Relaxed structures from a DFT study of N on O's site in a stack of amorphous Al2O3 between W(110) electrodes with 6.2 more O per nm²

They can include metastable forms and reference structures, such as a clean host or a free molecule. Learned potentials proposed many of the starting structures, and made any amorphous part.

A periodic cell (Al66O113W80), relaxed in r2SCAN:
259
Lattice="10.3903 0 0 -0.9665 10.9352 0 0.2203 -0.4904 27.9733" pbc="T T T"
W 5.243 7.018 0.03
W 5.087 9.662 0.005
W 3.186 2.29 0.123
W 0.562 2.911 0.064
W 5.703 4.22 0.076
W 2.708 7.704 0.064
W 6.581 8.048 2.137
W 8.995 10.118 2.131
W 6.317 10.771 2.146
W 4.649 0.533 2.203
W 2.002 1.224 2.228
W 9.695 1.93 2.18
W 7.077 2.577 2.211
W 4.386 3.283 2.232
W 1.723 3.985 2.189
W 9.458 4.663 2.163
W 6.816 5.308 2.18
W 4.148 6.001 2.248
W 1.489 6.708 2.188
W 9.249 7.389 2.158
W 3.91 8.743 2.247
W 1.259 9.441 2.166
W 0.76 0.192 4.428
W 8.498 0.879 4.433
W 0.521 2.93 4.449
W 8.246 3.616 4.44
W 0.273 5.657 4.421
W 8.014 6.336 4.403
W 5.365 7.009 4.433
W 2.682 7.717 4.447
W 0.029 8.403 4.406
W 7.77 9.082 4.384
W 5.113 9.758 4.426
W 5.833 1.563 4.459
W 3.179 2.236 4.465
W 5.609 4.283 4.472
W 2.947 4.97 4.464
W 2.441 10.456 4.462
W 1.493 6.655 6.648
W 9.228 7.359 6.6
W 6.55 8.052 6.604
W 3.884 8.739 6.646
W 8.963 10.126 6.643
W 6.303 10.812 6.636
W 4.636 0.534 6.733
W 9.678 1.91 6.689
W 7.058 2.602 6.729
W 4.392 3.262 6.741
W 1.703 3.943 6.697
W 9.47 4.632 6.693
W 6.824 5.31 6.713
W 4.147 5.989 6.709
W 1.256 9.428 6.698
W 1.966 1.208 6.75
W -0.055 8.301 8.708
W 7.801 9.106 8.722
W 7.984 6.41 8.834
W 5.367 7.192 8.79
W 5.251 9.769 8.791
W 8.447 0.946 8.921
W 3.156 2.23 8.852
W 2.911 4.917 8.905
W 0.167 5.723 8.905
W 2.617 7.629 8.902
W 0.679 0.215 8.974
W 5.771 1.6 8.972
W 0.451 2.857 8.986
W 8.242 3.674 9.023
W 5.645 4.249 9.008
W 2.415 10.264 8.977
O 1.827 6.058 10.186
O 9.329 9.403 10.162
O 6.76 0.424 10.298
O 2.042 3.399 10.264
O 6.591 6.305 10.303
O 2.075 -0.054 10.395
O 9.97 1.291 10.437
O 10.05 4.183 10.366
O 4.27 4.669 10.396
O 4.279 1.387 10.489
O 7.019 3.605 10.621
O 2.625 8.895 10.733
Al 4.313 8.268 10.971
Al 1.031 4.248 11.656
Al 1.173 9.722 11.741
Al 8.717 9.451 11.842
Al 6.829 -0.12 11.976
Al 4.229 5.128 12.043
Al 6.734 6.675 12.107
O 4.844 6.814 12.079
O 8.232 7.787 12.083
Al 4.076 1.113 12.232
O 5.168 9.219 12.208
O 7.555 10.682 12.213
Al 9.823 1.19 12.383
Al 7.236 3.7 12.464
O 0.345 5.68 12.542
O -0.378 10.452 12.505
O 0.728 2.645 12.572
O 7.892 5.355 12.593
O 5.445 4.098 12.732
O 8.36 2.312 12.8
O 2.643 5.135 12.758
Al 9.247 6.477 12.797
O 1.023 8.246 12.766
O 2.317 10.573 12.829
O 5.69 0.803 13.012
O 3.51 2.475 13.234
Al 1.791 6.689 13.198
Al 4.959 8.18 13.699
O 3.215 7.882 13.823
Al 1.859 2.445 13.867
O 6.376 7.104 13.954
Al 2.089 9.3 14.115
Al 4.975 3.247 14.257
O 9.719 0.86 14.35
O 6.899 3.406 14.462
O 9.236 7.08 14.467
Al 8.275 1.915 14.603
Al 5.498 0.164 14.751
O 5.367 9.522 14.819
O 1.912 1.043 14.971
O 1.472 6.486 15.066
O 0.523 9.258 15.107
Al 0.552 -0.12 15.154
O 1.508 3.647 15.156
Al 7.621 7.086 15.19
O 4.18 4.476 15.336
O 4.651 1.713 15.387
O 2.992 10.148 15.401
O 7.027 0.986 15.522
Al 2.478 5.083 15.544
Al 0.129 7.588 15.587
O 9.016 3.065 15.88
Al 7.558 4.103 15.993
O 7.404 8.548 16.088
O 7.894 5.767 16.33
Al 2.924 1.556 16.361
Al 0.275 3.368 16.485
Al 5.845 9.331 16.564
Al 5.963 1.721 16.826
O 6.186 3.522 16.882
O 9.429 10.541 16.925
O 4.492 8.226 17.046
Al 3.11 9.581 17.097
Al 4.575 4.307 17.185
O 9.643 7.699 17.159
O 5.541 -0.228 17.328
O 1.207 2.061 17.253
O 0.192 4.945 17.292
O 2.831 5.013 17.292
Al 8.426 9.103 17.429
O 4.061 2.497 17.55
O 2.868 0.267 17.707
Al 9.116 5.997 17.916
O 2.078 8.473 17.964
Al 1.046 0.424 18.144
O 6.846 9.769 18.09
O 5.313 5.698 18.162
O 6.855 1.537 18.364
Al 4.285 7.144 18.408
O 8.172 4.451 18.599
Al 1.597 5.352 18.562
Al 3.795 1.367 18.883
Al 6.559 -0.112 18.958
O 7.909 6.875 19.093
Al 7.633 2.862 19.242
O 0.275 6.483 19.219
Al 0.924 8.199 19.235
Al 6.693 5.351 19.292
O 2.98 6.358 19.413
O -0.075 9.683 19.391
O 4.693 0.182 19.779
O 1.083 1.177 19.781
O 6.08 3.641 19.791
O 1.066 4.196 19.83
O 4.703 8.204 19.858
O 3.416 2.592 20.074
O 8.724 1.924 20.17
Al 1.679 2.695 20.436
O 6.166 10.568 20.654
Al -0.061 5.374 20.819
Al 3.33 7.406 20.794
Al 0.968 -0.244 20.897
Al 7.918 7.155 20.883
O 1.731 8.208 20.914
O 6.523 6.04 20.989
Al 4.894 3.24 21.064
Al 5.541 8.987 21.294
Al 8.376 0.742 21.357
O 9.572 7.007 21.444
Al 4.169 0.179 21.511
O 9.09 4.385 21.498
O 9.835 -0.256 21.795
O 3.986 4.631 21.791
O 2.376 0.248 21.905
O 7.22 8.492 21.851
O 4.895 1.712 22.027
O 1.28 5.75 21.962
O 4.032 9.661 22.118
O 1.698 2.881 22.2
O 4.406 7.239 22.227
Al 0.776 7.489 22.317
O 6.247 3.835 22.359
Al 5.437 5.62 22.381
Al 8.016 3.57 22.512
Al 2.377 4.511 22.516
O 7.69 1.785 22.644
Al 8.514 9.217 23.088
O -0.054 8.809 23.171
Al 6.027 2.121 23.346
Al 1.578 1.464 23.443
Al 3.686 8.51 23.53
O 2.2 7.38 23.684
O 5.947 5.932 24.059
O 7.644 10.486 24.148
O 0.058 2.24 24.216
O 2.633 4.659 24.247
O 5.785 0.574 24.28
O 3.141 1.75 24.293
O 8.079 3.868 24.296
O 8.198 7.855 24.326
O 1.003 0.033 24.448
O 5.353 8.717 24.354
O 2.607 9.77 24.399
O -0.055 5.417 24.647
O 5.348 3.219 24.655
Al 0.844 9.354 24.746
Al 6.014 10.34 24.837
Al 4.133 0.413 24.913
Al 9.751 3.713 24.929
Al 1.614 6.149 24.913
Al 6.564 7.387 24.907
Al 3.606 3.355 24.995
Al 9.802 0.647 25.093
Al 6.551 4.56 25.199
Al 9.263 6.784 25.376
O 0.467 7.674 25.536
O 7.7 5.916 25.845
O 8.695 1.63 26.173
O 2.821 3.097 26.545
O 5.177 4.951 26.533
O 8.818 10.259 26.538
O 6.916 -0.294 26.609
O 2.205 5.822 26.588
O 6.376 7.988 26.629
O 1.074 9.755 26.616
O 4.302 0.567 26.658
O 10.22 3.66 26.671
W 0.273 7.919 27.747
W 8.384 2.99 27.835
W 8.666 0.409 27.867
W 3.235 4.535 27.937
W 8.243 5.83 27.893
W 8.148 8.492 27.911
W 0.91 -0.17 27.964
W 5.975 1.071 27.956
W 0.434 5.293 27.967
W 2.68 9.834 27.951

A periodic cell (Al66NO112W80), relaxed in HSE06:
259
Lattice="10.3903 0 0 -0.9665 10.9352 0 0.2203 -0.4904 27.9733" pbc="T T T"
W 0.578 2.908 0.031
W 5.244 6.999 0.032
W 5.091 9.636 0.004
W 3.198 2.274 0.131
W 5.713 4.195 0.076
W 2.714 7.671 0.068
W 6.589 8.03 2.131
W 9.003 10.102 2.126
W 6.32 10.752 2.144
W 4.658 0.517 2.199
W 2.006 1.216 2.216
W 9.698 1.918 2.173
W 7.086 2.56 2.207
W 4.391 3.27 2.223
W 1.723 3.972 2.174
W 9.467 4.648 2.152
W 6.825 5.291 2.169
W 4.153 5.984 2.241
W 1.491 6.695 2.18
W 9.256 7.372 2.155
W 3.914 8.727 2.243
W 1.267 9.428 2.161
W 0.767 0.177 4.416
W 8.508 0.869 4.421
W 5.839 1.553 4.45
W 0.528 2.92 4.435
W 8.248 3.607 4.43
W 0.278 5.644 4.412
W 8.021 6.322 4.393
W 5.371 6.995 4.427
W 2.687 7.707 4.438
W 0.032 8.391 4.397
W 7.774 9.069 4.377
W 5.119 9.745 4.417
W 3.186 2.224 4.451
W 5.616 4.27 4.464
W 2.953 4.958 4.452
W 2.442 10.446 4.452
W 1.502 6.647 6.632
W 9.238 7.349 6.588
W 6.556 8.042 6.589
W 3.89 8.735 6.632
W 8.969 10.12 6.629
W 6.308 10.804 6.626
W 4.644 0.525 6.717
W 1.975 1.204 6.738
W 9.682 1.907 6.676
W 7.065 2.594 6.72
W 4.4 3.255 6.729
W 1.711 3.939 6.675
W 9.475 4.619 6.683
W 6.836 5.301 6.705
W 4.154 5.984 6.693
W 1.267 9.419 6.688
W -0.059 8.293 8.687
W 7.812 9.091 8.699
W 3.16 2.227 8.826
W 7.986 6.415 8.818
W 5.377 7.189 8.768
W 5.264 9.754 8.774
W 0.68 0.209 8.946
W 8.445 0.95 8.896
W 5.771 1.578 8.948
W 2.912 4.901 8.888
W 0.181 5.716 8.879
W 2.632 7.636 8.887
W 0.462 2.85 8.979
W 8.245 3.675 9.036
W 5.655 4.233 9.002
W 2.43 10.262 8.98
O 1.835 6.071 10.128
O 9.321 9.408 10.113
O 2.051 3.412 10.224
O 6.759 0.41 10.264
O 10.067 4.187 10.334
O 6.594 6.301 10.264
O 2.062 -0.102 10.35
O 4.259 1.319 10.441
O 9.994 1.315 10.377
O 4.276 4.672 10.364
O 7.045 3.633 10.613
O 2.647 8.899 10.703
Al 4.325 8.255 10.982
Al 1.046 4.265 11.661
Al 1.171 9.729 11.74
Al 8.711 9.47 11.802
Al 6.832 -0.113 11.962
Al 4.232 5.127 12.017
O 4.859 6.802 12.042
O 8.232 7.805 12.047
Al 6.729 6.698 12.097
Al 4.082 1.122 12.227
O 5.198 9.215 12.192
O 7.563 10.715 12.17
Al 9.847 1.194 12.392
O -0.384 10.469 12.436
Al 7.238 3.72 12.491
O 0.336 5.705 12.517
O 0.751 2.654 12.552
O 7.885 5.383 12.574
O 5.435 4.095 12.713
O 2.623 5.155 12.678
O 8.384 2.335 12.803
Al 9.241 6.502 12.787
O 1.029 8.26 12.753
O 2.311 10.588 12.802
O 5.695 0.806 12.988
O 3.509 2.49 13.211
Al 1.795 6.707 13.188
Al 4.982 8.239 13.729
O 3.238 7.908 13.784
Al 1.864 2.468 13.877
O 6.384 7.138 13.944
Al 2.12 9.331 14.117
O 9.757 0.865 14.342
Al 4.966 3.274 14.266
O 6.901 3.463 14.431
O 9.226 7.114 14.448
Al 8.316 1.935 14.6
Al 5.531 0.208 14.772
O 5.436 9.583 14.805
O 1.931 1.08 14.976
O 1.479 6.513 15.044
O 1.467 3.699 15.12
O 0.546 9.288 15.101
Al 0.582 -0.079 15.229
Al 7.62 7.117 15.201
O 4.156 4.504 15.332
O 4.678 1.758 15.374
O 3.054 10.164 15.37
O 7.053 1.058 15.506
Al 2.456 5.096 15.562
Al 0.124 7.616 15.56
O 9.023 3.106 15.849
Al 7.567 4.14 15.954
O 7.417 8.562 16.116
O 7.913 5.791 16.329
Al 2.965 1.517 16.396
Al 0.274 3.396 16.478
Al 5.867 9.386 16.576
Al 5.993 1.779 16.842
O 6.212 3.588 16.879
O 4.507 8.344 17.039
O 9.424 10.553 16.955
O 9.68 7.713 17.147
Al 3.087 9.709 17.147
Al 4.572 4.352 17.204
O 5.615 -0.118 17.301
O 1.193 2.109 17.251
O 0.162 4.943 17.326
O 2.796 5.028 17.296
Al 8.439 9.102 17.466
O 4.129 2.539 17.564
N 2.892 0.204 17.718
Al 9.121 6.039 17.948
Al 1.104 0.457 18.128
O 5.225 5.826 18.105
O 2.302 8.336 18.087
O 6.871 9.82 18.095
O 6.99 1.606 18.366
Al 4.054 7.264 18.357
Al 1.577 5.315 18.597
O 8.118 4.557 18.704
Al 3.823 1.328 18.845
Al 6.601 -0.041 18.941
O 7.894 6.991 19.071
Al 6.589 5.488 19.24
O 0.28 6.479 19.238
Al 7.488 2.999 19.297
Al 1.003 8.173 19.289
O -0.044 9.609 19.447
O 2.956 6.259 19.478
O 5.908 3.743 19.716
O 4.829 0.246 19.792
O 0.867 1.185 19.795
O 1.039 4.168 19.87
O 4.652 8.164 19.892
O 3.366 2.5 20.086
Al 1.638 2.64 20.44
O 8.333 2.263 20.619
O 6.218 10.567 20.629
Al 3.341 7.299 20.837
Al 0.924 -0.255 20.879
Al -0.042 5.373 20.868
Al 7.932 7.175 20.872
O 6.536 6.054 20.982
O 1.782 8.181 20.966
Al 4.847 3.209 21.052
Al 5.532 8.997 21.243
O 9.583 7.024 21.442
Al 4.18 0.176 21.486
Al 8.297 0.732 21.478
O 9.22 4.439 21.736
O 9.803 -0.231 21.818
O 3.991 4.592 21.833
O 2.361 0.233 21.859
O 7.207 8.494 21.855
O 1.324 5.764 21.981
O 4.869 1.701 22.06
O 4.065 9.671 22.13
O 1.688 2.851 22.212
Al 8.051 3.375 22.34
O 6.277 3.762 22.3
O 4.386 7.189 22.283
Al 0.78 7.489 22.323
Al 5.469 5.573 22.371
Al 2.369 4.481 22.521
O 7.659 1.637 22.869
Al 8.493 9.187 23.095
O -0.078 8.787 23.19
Al 1.567 1.436 23.441
Al 6.004 2.111 23.38
Al 3.686 8.497 23.517
O 2.17 7.393 23.738
O 5.963 5.901 24.059
O 0.048 2.2 24.231
O 7.651 10.424 24.2
O 5.746 0.564 24.338
O 3.113 1.727 24.321
O 8.048 3.804 24.259
O 2.605 4.634 24.262
O 8.175 7.811 24.328
O 5.337 8.706 24.384
O 2.594 9.753 24.405
O 1.008 0.004 24.469
O 5.313 3.228 24.652
O -0.061 5.399 24.659
Al 0.843 9.314 24.734
Al 5.999 10.338 24.84
Al 4.103 0.389 24.93
Al 9.711 3.697 24.871
Al 1.604 6.117 24.912
Al 6.535 7.378 24.892
Al 3.574 3.331 25.005
Al 9.803 0.621 25.095
Al 6.579 4.519 25.145
Al 9.245 6.744 25.342
O 0.424 7.656 25.568
O 7.72 5.854 25.862
O 8.698 1.583 26.206
O 6.919 -0.32 26.629
O 2.782 3.065 26.569
O 5.162 4.92 26.569
O 2.193 5.805 26.605
O 6.375 7.944 26.642
O 1.068 9.698 26.648
O 8.82 10.221 26.581
O 4.291 0.533 26.685
O 10.182 3.646 26.658
W 0.271 7.902 27.725
W 8.402 2.954 27.826
W 8.665 0.384 27.873
W 3.245 4.521 27.929
W 8.256 5.815 27.875
W 8.146 8.461 27.916
W 0.91 -0.193 27.969
W 5.972 1.042 27.954
W 0.432 5.267 27.956
W 2.68 9.81 27.96

A periodic cell (Al66NO112W80), relaxed in HSE06:
259
Lattice="10.3903 0 0 -0.9665 10.9352 0 0.2203 -0.4904 27.9733" pbc="T T T"
W 0.666 0.275 0.007
W 0.19 5.752 0.009
W 5.064 9.622 0.018
W 2.435 10.284 0.001
W 3.178 2.255 0.139
W 0.558 2.888 0.051
W 5.685 4.178 0.1
W 5.218 6.983 0.052
W 2.681 7.654 0.085
W 8.982 10.086 2.139
W 4.637 0.501 2.207
W 1.984 1.196 2.226
W 9.679 1.904 2.185
W 7.067 2.547 2.221
W 4.366 3.252 2.238
W 1.703 3.958 2.188
W 9.446 4.637 2.168
W 6.801 5.279 2.19
W 1.469 6.683 2.198
W 9.23 7.359 2.179
W 6.567 8.016 2.151
W 1.246 9.412 2.176
W 6.299 10.738 2.159
W 4.13 5.972 2.257
W 3.894 8.712 2.257
W 0.75 0.166 4.425
W 8.496 0.852 4.427
W 0.511 2.909 4.442
W 8.23 3.598 4.444
W 0.257 5.637 4.429
W 8.004 6.316 4.415
W 0.012 8.383 4.418
W 7.757 9.059 4.397
W 5.099 9.733 4.432
W 5.821 1.537 4.457
W 3.169 2.209 4.457
W 5.599 4.263 4.476
W 2.932 4.95 4.462
W 5.352 6.987 4.452
W 2.668 7.695 4.458
W 2.424 10.427 4.465
W 1.479 6.648 6.648
W 9.223 7.351 6.616
W 6.543 8.028 6.611
W 6.304 10.791 6.629
W 4.627 0.515 6.722
W 1.962 1.187 6.742
W 9.677 1.9 6.681
W 7.059 2.577 6.699
W 4.373 3.241 6.713
W 1.695 3.929 6.673
W 9.455 4.622 6.695
W 6.815 5.29 6.74
W 4.134 5.979 6.71
W 3.864 8.728 6.668
W 1.25 9.415 6.709
W 8.964 10.116 6.653
W -0.062 8.315 8.731
W 7.821 9.1 8.725
W 3.139 2.208 8.824
W 5.374 7.19 8.805
W 5.268 9.741 8.766
W 8.445 0.982 8.89
W 5.743 1.553 8.912
W 2.872 4.897 8.869
W 0.172 5.721 8.885
W 7.979 6.462 8.876
W 2.609 7.652 8.914
W 0.711 0.215 9.002
W 0.476 2.856 8.988
W 8.234 3.677 9.025
W 5.622 4.151 8.956
W 2.405 10.292 9.073
O 1.816 6.062 10.134
O 6.766 0.419 10.222
O 2.081 3.427 10.228
O 9.302 9.466 10.161
O 10.073 4.202 10.326
O 4.327 4.849 10.288
O 6.666 6.485 10.346
O 4.207 1.189 10.419
O 10.012 1.348 10.408
O 2.002 -0.179 10.482
O 7.057 3.787 10.586
O 2.666 8.876 10.754
Al 4.36 8.29 10.978
Al 1.062 4.285 11.656
Al 1.173 9.578 11.823
Al 6.885 -0.091 11.898
Al 8.751 9.559 11.872
Al 4.268 5.219 11.961
O 8.582 -0.1 12.145
O 4.904 6.88 12.124
O 8.242 7.93 12.091
Al 4.08 1.068 12.226
Al 6.83 6.793 12.164
O 5.267 9.246 12.169
Al 9.801 1.398 12.358
O 0.806 2.672 12.517
Al 7.282 3.886 12.457
O 0.736 7.952 12.456
O 2.664 5.184 12.607
O 7.997 5.512 12.585
O 8.38 2.477 12.741
O 5.453 4.182 12.652
O 0.315 5.542 12.668
O -0.331 10.346 12.745
Al 9.434 6.722 12.756
O 2.347 10.499 12.816
O 5.75 0.816 12.929
O 3.558 2.478 13.195
Al 1.758 6.653 13.171
O 3.193 7.981 13.695
Al 4.99 8.182 13.65
Al 1.898 2.544 13.875
O 6.45 7.202 13.993
O 9.78 1.026 14.235
Al 4.991 3.382 14.208
Al 2.383 9.44 14.268
O 6.903 3.558 14.363
O 9.28 7.309 14.462
Al 8.355 2.074 14.552
Al 5.784 0.285 14.685
Al 0.643 -0.138 14.815
O 5.408 9.523 14.777
O 1.974 1.077 14.861
O 1.551 6.523 15.029
O 0.79 9.253 14.999
O 1.486 3.747 15.103
O 4.836 1.867 15.328
O 4.178 4.55 15.315
Al 7.693 7.279 15.25
O 3.27 10.473 15.33
O 7.136 1.137 15.503
Al 2.494 5.11 15.606
Al 0.241 7.645 15.565
O 9.031 3.296 15.696
Al 7.615 4.335 15.82
Al 3.358 0.943 15.939
O 7.994 5.928 16.328
O 7.341 8.642 16.301
Al 0.231 3.527 16.419
Al 5.587 9.001 16.491
O -0.77 10.566 16.632
Al 6.07 2.075 16.784
O 6.313 3.81 16.79
O 4.585 7.666 16.819
O 9.766 7.775 17.127
Al 4.623 4.381 17.221
O 2.834 5 17.335
O 0.21 5.087 17.253
O 0.813 2.281 17.381
Al 8.672 9.233 17.381
N 2.913 0.379 17.596
O 4.475 2.588 17.653
O 4.929 10.189 17.723
Al 1.064 0.667 17.878
Al 9.136 6.076 17.956
O 7.042 1.6 18.178
Al 3.15 10.01 18.252
O 5.24 5.63 18.367
Al 4.11 7.078 18.387
O 2.447 8.426 18.363
O 7.701 10.008 18.538
Al 1.547 5.275 18.604
O 8.229 4.485 18.663
Al 7.255 -0.039 18.799
Al 3.66 1.565 18.792
O 7.882 6.849 19.138
Al 7.709 2.888 19.242
O 0.256 6.46 19.271
Al 6.701 5.338 19.352
Al 1.034 8.093 19.417
O 2.901 6.209 19.507
O 0.005 9.47 19.538
O 1.067 1.106 19.705
O 4.234 0.116 19.751
O 6.156 3.575 19.863
O 0.937 4.151 19.862
O 4.659 8.084 19.907
O 3.32 2.71 20.046
O 8.678 1.829 20.163
Al 1.564 2.638 20.414
O 7.02 -0.287 20.576
Al 0.888 -0.285 20.813
Al -0.147 5.307 20.863
Al 3.343 7.238 20.858
Al 7.869 7.179 20.891
Al 4.847 3.225 21.033
O 6.524 6.004 21.08
O 1.782 8.068 21.087
Al 5.481 9.066 21.178
Al 8.324 0.704 21.384
Al 4.016 0.131 21.514
O 9.497 6.927 21.511
O 9.058 4.268 21.564
O 9.788 -0.277 21.822
O 3.947 4.589 21.833
O 7.137 8.538 21.828
O 2.241 0.209 21.961
O 4.802 1.667 21.979
O 1.185 5.651 22.051
O 3.996 9.647 22.109
O 1.634 2.8 22.193
O 4.313 7.136 22.344
O 6.172 3.782 22.424
Al 5.398 5.577 22.431
Al 0.712 7.397 22.375
Al 7.935 3.508 22.544
Al 2.32 4.42 22.513
O 7.601 1.728 22.661
Al 8.457 9.194 23.079
O -0.133 8.721 23.223
Al 5.92 2.078 23.323
Al 1.523 1.356 23.405
Al 3.631 8.461 23.508
O 2.108 7.343 23.79
O 5.903 5.878 24.128
O 0.017 2.168 24.246
O 7.6 10.442 24.189
O 5.721 0.541 24.293
O 3.072 1.675 24.31
O 8.026 3.803 24.335
O 2.56 4.569 24.263
O 8.105 7.799 24.325
O 5.28 8.694 24.399
O 2.556 9.72 24.404
O 0.96 -0.042 24.495
O 5.269 3.16 24.694
O -0.106 5.365 24.682
Al 0.8 9.273 24.734
Al 5.958 10.316 24.839
Al 4.078 0.354 24.927
Al 9.706 3.649 24.933
Al 1.579 6.044 24.919
Al 6.473 7.377 24.905
Al 3.523 3.267 25.006
Al 9.774 0.593 25.11
Al 6.5 4.493 25.219
Al 9.189 6.726 25.324
O 0.343 7.644 25.605
O 7.697 5.83 25.896
O 8.679 1.576 26.218
O 6.886 -0.333 26.629
O 2.744 3.038 26.582
O 5.123 4.901 26.595
O 2.165 5.778 26.616
O 8.783 10.197 26.596
O 4.272 0.516 26.682
O 10.165 3.632 26.697
O 6.343 7.926 26.66
O 1.052 9.668 26.664
W 0.233 7.885 27.721
W 8.637 0.369 27.884
W 8.366 2.936 27.851
W 3.223 4.5 27.939
W 8.235 5.801 27.891
W 8.111 8.441 27.941
W 5.946 1.023 27.963
